Relaxed structures: Fm-3m TiC(100) on R-3m SrZrN2(10-14)

5 cells of TiC(100) on 2 of SrZrN2(10-14), with [031] along [1-210]; the film is strained by +3.5% and −1.5% in the plane and −0.3% along its normal. The learned potential PET-MAD placed the film on the substrate, for up to three pairs of terminations. DFT then relaxed up to 6 Å on each side of the interface, with the rest of the substrate held and the rest of the film rigid, and the same atoms of each slab alone.

The interface (30 C, 40 N, 20 Sr, 30 Ti and 20 Zr atoms), relaxed in r2SCAN+rVV10:
140
Lattice="6.7395 0 0 0 7.0762 0 0 0 50.4" pbc="T T F"
Sr 1.685 6.736 7.386
Sr 5.054 6.736 7.386
N 3.362 1.75 7.608
N 6.732 1.75 7.608
Zr 1.686 3.191 7.817
Zr 5.056 3.191 7.817
N 3.364 4.767 7.826
N 6.734 4.767 7.826
N 1.683 3.311 9.897
N 5.053 3.311 9.897
Zr 3.369 4.92 10.019
Zr 6.739 4.92 10.019
Sr 0.001 1.275 10.057
Sr 3.371 1.275 10.057
N 1.683 6.377 10.182
N 5.053 6.377 10.182
N 0 4.934 12.312
N 3.37 4.934 12.312
Sr 1.685 2.919 12.473
Sr 5.055 2.919 12.473
Zr 1.685 6.458 12.473
Zr 5.055 6.458 12.473
N 0 0.905 12.635
N 3.37 0.905 12.635
N 1.685 6.538 14.75
N 5.055 6.538 14.75
Zr 0 0.986 14.911
Zr 3.37 0.986 14.911
Sr 0 4.524 14.911
Sr 3.37 4.524 14.911
N 1.685 2.51 15.072
N 5.055 2.51 15.072
N 0 1.067 17.187
N 3.37 1.067 17.187
Zr 1.685 2.591 17.349
Zr 5.055 2.591 17.349
Sr 1.685 6.129 17.349
Sr 5.055 6.129 17.349
N 0 4.115 17.51
N 3.37 4.115 17.51
N 1.685 2.671 19.625
N 5.055 2.671 19.625
Sr 0 0.657 19.786
Sr 3.37 0.657 19.786
Zr 0 4.195 19.786
Zr 3.37 4.195 19.786
N 1.685 5.719 19.947
N 5.055 5.719 19.947
N 0 4.276 22.062
N 3.37 4.276 22.062
Sr 1.685 2.262 22.223
Sr 5.055 2.262 22.223
Zr 1.685 5.8 22.223
Zr 5.055 5.8 22.223
N 0 0.248 22.385
N 3.37 0.248 22.385
N 1.685 5.881 24.5
N 5.055 5.881 24.5
Zr 0 0.329 24.661
Zr 3.37 0.329 24.661
Sr 0 3.867 24.661
Sr 3.37 3.867 24.661
N 1.685 1.853 24.822
N 5.055 1.853 24.822
N 3.391 0.43 26.941
N 6.727 0.394 26.936
Zr 1.704 1.913 27.076
Zr 5.017 1.901 27.078
Sr 5.071 5.491 27.091
N 3.386 3.474 27.237
Sr 1.719 5.517 27.159
N 0.053 3.488 27.255
N 1.617 1.952 29.204
N 5.055 2.137 29.329
Zr 0.111 3.363 29.352
Zr 3.491 3.647 29.505
N 4.771 5.23 29.528
Sr 3.294 0.166 29.662
Sr 6.639 7.063 29.719
N 1.557 4.868 29.921
Ti 1.47 4.635 31.963
C 3.472 3.742 32.142
C 0.713 2.363 32.21
C 6.196 5.248 32.25
C 2.119 6.695 32.231
C 4.809 0.906 32.259
Ti 5.473 3.019 32.323
Ti 4.237 5.878 32.312
Ti 2.749 1.682 32.385
Ti 0.105 0.283 32.513
C 2.788 1.692 34.411
Ti 0.771 2.429 34.447
C 5.493 3.086 34.395
Ti 3.444 3.811 34.395
C 1.459 4.509 34.414
Ti 6.196 5.178 34.429
C 4.141 5.89 34.397
Ti 2.139 6.584 34.438
C 0.104 0.25 34.47
Ti 4.803 0.958 34.463
Ti 0.106 0.253 36.591
C 4.813 0.962 36.565
Ti 2.792 1.671 36.579
C 0.775 2.38 36.566
Ti 5.481 3.088 36.576
C 3.472 3.792 36.563
Ti 1.454 4.499 36.575
C 6.162 5.202 36.567
Ti 4.151 5.904 36.575
C 2.123 6.623 36.569
C 0.101 0.253 38.732
Ti 4.817 0.961 38.725
C 2.797 1.668 38.732
Ti 0.774 2.376 38.725
C 5.493 3.083 38.732
Ti 3.47 3.791 38.725
C 1.449 4.498 38.732
Ti 6.165 5.207 38.725
C 4.145 5.914 38.732
Ti 2.122 6.622 38.725
Ti 0.1 0.254 40.862
C 4.817 0.959 40.877
Ti 2.795 1.669 40.862
C 0.774 2.374 40.877
Ti 5.491 3.085 40.862
C 3.469 3.79 40.877
Ti 1.447 4.5 40.862
C 6.165 5.205 40.877
Ti 4.143 5.915 40.862
C 2.122 6.62 40.877
Ti 4.817 0.959 42.942
Ti 0.773 2.374 42.942
Ti 3.469 3.79 42.942
Ti 6.165 5.205 42.942
Ti 2.121 6.62 42.942
C 0.1 0.253 43.039
C 2.796 1.669 43.039
C 5.492 3.084 43.039
C 1.448 4.499 43.039
C 4.144 5.914 43.039

The strained slab of Fm-3m TiC(100) alone (30 C and 30 Ti atoms), relaxed in r2SCAN+rVV10:
60
Lattice="6.7395 0 0 0 7.0762 0 0 0 24" pbc="T T F"
C 4.827 0.967 6.601
C 0.784 2.383 6.601
C 3.479 3.798 6.601
C 6.175 5.213 6.601
C 2.132 6.628 6.601
Ti 0.109 0.259 6.699
Ti 2.805 1.674 6.699
Ti 5.501 3.09 6.699
Ti 1.457 4.505 6.699
Ti 4.153 5.92 6.699
C 0.11 0.259 8.761
Ti 4.827 0.967 8.791
C 2.806 1.674 8.761
Ti 0.784 2.382 8.791
C 5.501 3.09 8.761
Ti 3.479 3.798 8.791
C 1.458 4.505 8.761
Ti 6.175 5.213 8.791
C 4.154 5.92 8.761
Ti 2.131 6.628 8.791
Ti 0.11 0.259 10.929
C 4.828 0.967 10.913
Ti 2.806 1.675 10.929
C 0.784 2.382 10.913
Ti 5.502 3.09 10.929
C 3.48 3.797 10.913
Ti 1.458 4.505 10.929
C 6.176 5.212 10.913
Ti 4.154 5.92 10.929
C 2.132 6.628 10.913
C 0.111 0.259 13.081
Ti 4.827 0.967 13.074
C 2.807 1.674 13.081
Ti 0.784 2.382 13.074
C 5.503 3.089 13.081
Ti 3.479 3.798 13.074
C 1.459 4.505 13.081
Ti 6.175 5.213 13.074
C 4.155 5.92 13.081
Ti 2.132 6.628 13.074
Ti 0.109 0.26 15.211
C 4.827 0.965 15.226
Ti 2.805 1.676 15.211
C 0.783 2.381 15.226
Ti 5.501 3.091 15.211
C 3.479 3.796 15.226
Ti 1.457 4.506 15.211
C 6.175 5.211 15.226
Ti 4.153 5.921 15.211
C 2.131 6.626 15.226
Ti 4.827 0.966 17.291
Ti 0.783 2.381 17.291
Ti 3.479 3.796 17.291
Ti 6.175 5.211 17.291
Ti 2.131 6.627 17.291
C 0.11 0.26 17.388
C 2.806 1.675 17.388
C 5.502 3.09 17.388
C 1.458 4.505 17.388
C 4.154 5.921 17.388
